Relaxed structures from a DFT study of Si on N's site in Si3N4 (P63/m)

They can include metastable forms, forms that only their symmetry keeps from distorting, and reference structures, such as a clean host or a free molecule. Many lattices were held, and may come from another functional. Learned potentials proposed many of the starting structures, and made any amorphous part.

A supercell with the defect (47 N and 37 Si atoms, charge -1), relaxed in r2SCAN:
84
Lattice="3.8027 -6.5865 -5.8122 3.8027 6.5865 -5.8122 7.6055 0 5.8122" pbc="T T T"
N 6.178 -2.271 -9.367
N 9.966 -0.2 -9.444
Si 5.417 -1.524 -8.003
Si 10.021 -1.161 -7.997
Si 7.405 2.752 -7.953
N 5.294 0.206 -7.924
Si 7.8 -2.683 -6.539
N 6.222 -1.99 -6.529
N 10.004 -0.213 -6.54
Si 5.242 1.134 -6.498
Si 9.821 1.518 -6.543
N 6.601 2.211 -6.51
N 5.154 -4.559 -5.08
Si 3.541 -3.862 -5.085
N 11.347 -2.284 -5.107
N 8.606 -2.175 -5.09
N 3.808 -2.149 -5.081
Si 12.989 -1.81 -5.088
Si 5.402 -1.53 -5.078
Si 10.028 -1.177 -5.094
Si 13.916 0.102 -5.091
N 5.285 0.19 -5.059
N 8.991 1.974 -5.086
Si 7.41 2.69 -5.068
N 4.812 4.361 -5.081
N 7.598 4.406 -5.064
Si 6.191 5.425 -5.077
N 10.019 -0.21 -3.656
Si 5.983 -5.054 -3.636
N 7.591 -4.397 -3.648
N 10.372 -4.424 -3.645
N 2.727 -4.148 -3.554
Si 7.809 -2.679 -3.634
N 6.224 -1.987 -3.619
N 2.378 -0.206 -3.622
Si 5.219 1.13 -3.628
Si 12.858 1.213 -3.556
Si 9.831 1.513 -3.638
N 3.827 2.129 -3.633
N 6.596 2.179 -3.629
N 11.408 2.2 -3.597
Si 4.022 3.837 -3.616
N 10.028 4.609 -3.649
N 5.16 -4.61 -2.173
Si 11.197 -3.849 -2.216
N 8.613 -2.149 -2.195
N 11.424 -2.144 -2.238
Si 5.413 -1.509 -2.166
Si 2.409 -1.139 -2.162
Si 10.029 -1.144 -2.19
N 5.237 0.203 -2.182
N 8.967 1.919 -2.191
Si 7.403 2.661 -2.18
N 4.817 4.398 -2.177
N 7.592 4.381 -2.188
Si 9.194 5.04 -2.183
N 3.821 -2.132 -2.109
Si 9.039 -5.385 -0.803
N 7.599 -4.388 -0.759
N 10.319 -4.152 -0.8
N 9.967 4.31 -0.813
Si 7.83 -2.676 -0.73
N 6.241 -1.971 -0.721
N 2.366 -0.195 -0.704
N 9.993 -0.209 -0.731
Si 5.159 1.148 -0.746
Si 2.169 1.529 -0.715
Si 9.832 1.516 -0.736
N 6.574 2.141 -0.748
N 11.448 2.133 -0.707
N 3.779 2.187 -0.739
Si 11.624 3.845 -0.739
N 8.611 -2.153 0.729
Si 5.394 -1.518 0.722
Si 10.02 -1.143 0.73
N 5.2 0.205 0.695
N 8.973 1.94 0.722
Si 7.363 2.6 0.711
Si 5.168 1.142 2.147
Si 7.817 -2.672 2.184
Si 9.812 1.519 2.193
N 8.609 -2.153 3.648
N 5.214 0.189 3.564
N 8.939 1.94 3.638

A supercell with the defect (47 N and 37 Si atoms, charge -1), relaxed in HSE06:
84
Lattice="3.8027 -6.5865 -5.8122 3.8027 6.5865 -5.8122 7.6055 0 5.8122" pbc="T T T"
N 6.18 -2.269 -9.367
N 9.969 -0.2 -9.444
Si 5.416 -1.524 -8.004
Si 10.023 -1.16 -7.997
Si 7.404 2.752 -7.953
N 5.29 0.205 -7.922
Si 7.801 -2.683 -6.539
N 6.223 -1.989 -6.53
N 10.004 -0.212 -6.541
Si 5.241 1.132 -6.496
Si 9.821 1.521 -6.542
N 6.602 2.209 -6.511
N 5.153 -4.561 -5.078
Si 3.539 -3.864 -5.085
N 11.345 -2.286 -5.109
N 3.807 -2.15 -5.081
N 8.606 -2.176 -5.089
Si 12.988 -1.816 -5.089
Si 5.401 -1.532 -5.079
Si 10.028 -1.176 -5.095
Si 13.913 0.099 -5.09
N 5.28 0.188 -5.058
N 8.991 1.976 -5.085
Si 7.409 2.692 -5.068
N 4.813 4.364 -5.08
N 7.598 4.407 -5.065
Si 6.193 5.427 -5.079
N 10.017 -0.209 -3.658
Si 5.983 -5.053 -3.635
N 7.591 -4.398 -3.649
N 10.371 -4.424 -3.646
N 2.726 -4.154 -3.554
Si 7.811 -2.681 -3.633
N 6.225 -1.987 -3.621
N 2.378 -0.204 -3.624
Si 5.218 1.129 -3.627
Si 12.854 1.21 -3.552
Si 9.83 1.515 -3.637
N 3.829 2.131 -3.631
N 6.596 2.178 -3.63
N 11.407 2.2 -3.594
Si 4.024 3.838 -3.615
N 10.03 4.608 -3.649
N 5.161 -4.608 -2.172
Si 11.196 -3.847 -2.217
N 8.614 -2.151 -2.194
N 11.423 -2.143 -2.241
Si 5.414 -1.511 -2.166
Si 2.411 -1.137 -2.164
Si 10.029 -1.142 -2.191
N 5.235 0.202 -2.181
N 8.967 1.921 -2.19
Si 7.402 2.662 -2.18
N 4.819 4.398 -2.175
N 7.593 4.381 -2.188
Si 9.196 5.038 -2.183
N 3.821 -2.132 -2.109
Si 9.038 -5.386 -0.806
N 7.599 -4.388 -0.761
N 10.32 -4.157 -0.8
N 9.97 4.308 -0.813
Si 7.832 -2.678 -0.73
N 6.242 -1.973 -0.722
N 2.367 -0.194 -0.706
N 9.992 -0.206 -0.732
Si 5.158 1.147 -0.746
Si 2.169 1.531 -0.714
Si 9.833 1.521 -0.735
N 6.572 2.141 -0.75
N 11.449 2.133 -0.704
N 3.778 2.187 -0.738
Si 11.627 3.844 -0.738
N 8.613 -2.156 0.73
Si 5.395 -1.519 0.722
Si 10.02 -1.142 0.729
N 5.201 0.204 0.696
N 8.974 1.946 0.723
Si 7.361 2.6 0.71
Si 5.167 1.14 2.148
Si 7.82 -2.674 2.185
Si 9.813 1.524 2.194
N 8.612 -2.155 3.649
N 5.216 0.187 3.563
N 8.94 1.944 3.638

A supercell with the defect (47 N and 37 Si atoms, charge -1), relaxed in PBEsol:
84
Lattice="3.8027 -6.5865 -5.8122 3.8027 6.5865 -5.8122 7.6055 0 5.8122" pbc="T T T"
N 6.18 -2.296 -9.369
N 9.969 -0.186 -9.444
Si 5.423 -1.538 -8.006
Si 10.03 -1.147 -7.997
Si 7.386 2.755 -7.954
N 5.298 0.192 -7.936
Si 7.815 -2.686 -6.54
N 6.228 -2.005 -6.532
N 10.006 -0.199 -6.54
Si 5.234 1.119 -6.504
Si 9.814 1.534 -6.543
N 6.584 2.211 -6.513
N 5.14 -4.546 -5.079
Si 3.518 -3.859 -5.085
N 11.35 -2.269 -5.107
N 8.617 -2.172 -5.09
N 3.804 -2.149 -5.082
Si 13 -1.804 -5.088
Si 5.407 -1.549 -5.08
Si 10.033 -1.161 -5.094
Si 14.008 0.089 -5.092
N 5.286 0.174 -5.063
N 8.978 1.984 -5.087
Si 7.392 2.693 -5.069
N 4.821 4.37 -5.081
N 7.597 4.407 -5.063
Si 6.202 5.439 -5.078
N 10.023 -0.196 -3.656
Si 5.976 -5.038 -3.636
N 7.59 -4.4 -3.647
N 10.353 -4.418 -3.644
N 2.7 -4.143 -3.557
Si 7.825 -2.684 -3.633
N 6.231 -2.004 -3.62
N 2.382 -0.188 -3.622
Si 5.211 1.114 -3.63
Si 12.856 1.183 -3.582
Si 9.824 1.529 -3.639
N 3.828 2.127 -3.634
N 6.578 2.181 -3.63
N 11.413 2.189 -3.603
Si 4.037 3.834 -3.616
N 10.037 4.588 -3.646
N 5.148 -4.599 -2.173
Si 11.176 -3.844 -2.215
N 8.624 -2.144 -2.195
N 11.422 -2.142 -2.238
Si 5.422 -1.528 -2.164
Si 2.417 -1.123 -2.163
Si 10.035 -1.128 -2.188
N 5.239 0.188 -2.181
N 8.953 1.926 -2.193
Si 7.385 2.666 -2.18
N 4.828 4.404 -2.178
N 7.592 4.383 -2.188
Si 9.202 5.024 -2.181
N 3.819 -2.131 -2.107
Si 9.038 -5.416 -0.78
N 7.604 -4.4 -0.753
N 10.291 -4.147 -0.797
N 9.968 4.285 -0.81
Si 7.853 -2.688 -0.729
N 6.252 -1.994 -0.72
N 2.37 -0.18 -0.703
N 9.997 -0.19 -0.73
Si 5.151 1.135 -0.744
Si 2.161 1.546 -0.714
Si 9.824 1.541 -0.736
N 6.556 2.148 -0.747
N 11.449 2.132 -0.708
N 3.777 2.186 -0.739
Si 11.639 3.843 -0.739
N 8.622 -2.147 0.73
Si 5.403 -1.537 0.723
Si 10.027 -1.126 0.73
N 5.201 0.189 0.698
N 8.959 1.953 0.723
Si 7.348 2.613 0.712
Si 7.837 -2.682 2.184
Si 5.159 1.128 2.153
Si 9.804 1.543 2.195
N 8.617 -2.144 3.649
N 5.216 0.173 3.573
N 8.921 1.944 3.642

A supercell with the defect (47 N and 37 Si atoms, charge -1), relaxed in RPBE:
84
Lattice="3.8027 -6.5865 -5.8122 3.8027 6.5865 -5.8122 7.6055 0 5.8122" pbc="T T T"
N 6.176 -2.294 -9.37
N 9.964 -0.188 -9.444
Si 5.422 -1.536 -8.006
Si 10.026 -1.148 -7.997
Si 7.388 2.754 -7.954
N 5.305 0.194 -7.94
Si 7.812 -2.685 -6.54
N 6.228 -2.002 -6.532
N 10.002 -0.201 -6.541
Si 5.237 1.12 -6.507
Si 9.814 1.531 -6.543
N 6.588 2.209 -6.513
N 5.142 -4.548 -5.079
Si 3.52 -3.86 -5.085
N 11.352 -2.263 -5.108
N 8.613 -2.169 -5.09
N 3.804 -2.148 -5.081
Si 13 -1.791 -5.088
Si 5.406 -1.546 -5.08
Si 10.029 -1.161 -5.095
Si 14.022 0.092 -5.093
N 5.293 0.177 -5.065
N 8.977 1.978 -5.087
Si 7.394 2.692 -5.069
N 4.816 4.37 -5.08
N 7.597 4.407 -5.063
Si 6.199 5.437 -5.077
N 10.02 -0.198 -3.657
Si 5.977 -5.04 -3.635
N 7.591 -4.4 -3.645
N 10.358 -4.418 -3.644
N 2.701 -4.14 -3.557
Si 7.823 -2.682 -3.633
N 6.23 -2 -3.62
N 2.377 -0.191 -3.621
Si 5.214 1.116 -3.631
Si 12.863 1.181 -3.589
Si 9.824 1.526 -3.64
N 3.827 2.125 -3.633
N 6.581 2.179 -3.63
N 11.415 2.185 -3.608
Si 4.032 3.834 -3.617
N 10.037 4.59 -3.646
N 5.147 -4.604 -2.174
Si 11.178 -3.845 -2.214
N 8.618 -2.14 -2.194
N 11.421 -2.141 -2.236
Si 5.422 -1.525 -2.164
Si 2.413 -1.125 -2.163
Si 10.032 -1.13 -2.188
N 5.246 0.191 -2.18
N 8.952 1.92 -2.194
Si 7.387 2.665 -2.181
N 4.822 4.407 -2.179
N 7.59 4.384 -2.19
Si 9.201 5.026 -2.181
N 3.819 -2.13 -2.107
Si 9.043 -5.418 -0.774
N 10.291 -4.144 -0.796
N 9.965 4.288 -0.808
N 7.605 -4.404 -0.749
Si 7.85 -2.689 -0.728
N 6.252 -1.991 -0.72
N 2.366 -0.183 -0.703
N 9.993 -0.192 -0.731
Si 5.155 1.137 -0.743
Si 2.161 1.543 -0.714
Si 9.823 1.537 -0.736
N 6.56 2.148 -0.746
N 11.449 2.13 -0.71
N 3.778 2.185 -0.738
Si 11.634 3.843 -0.739
N 8.616 -2.143 0.73
Si 5.403 -1.535 0.724
Si 10.023 -1.128 0.73
N 5.207 0.191 0.7
N 8.957 1.944 0.723
Si 7.352 2.616 0.712
Si 7.835 -2.683 2.184
Si 5.164 1.129 2.155
Si 9.802 1.538 2.195
N 5.224 0.175 3.576
N 8.918 1.938 3.643
N 8.611 -2.141 3.65
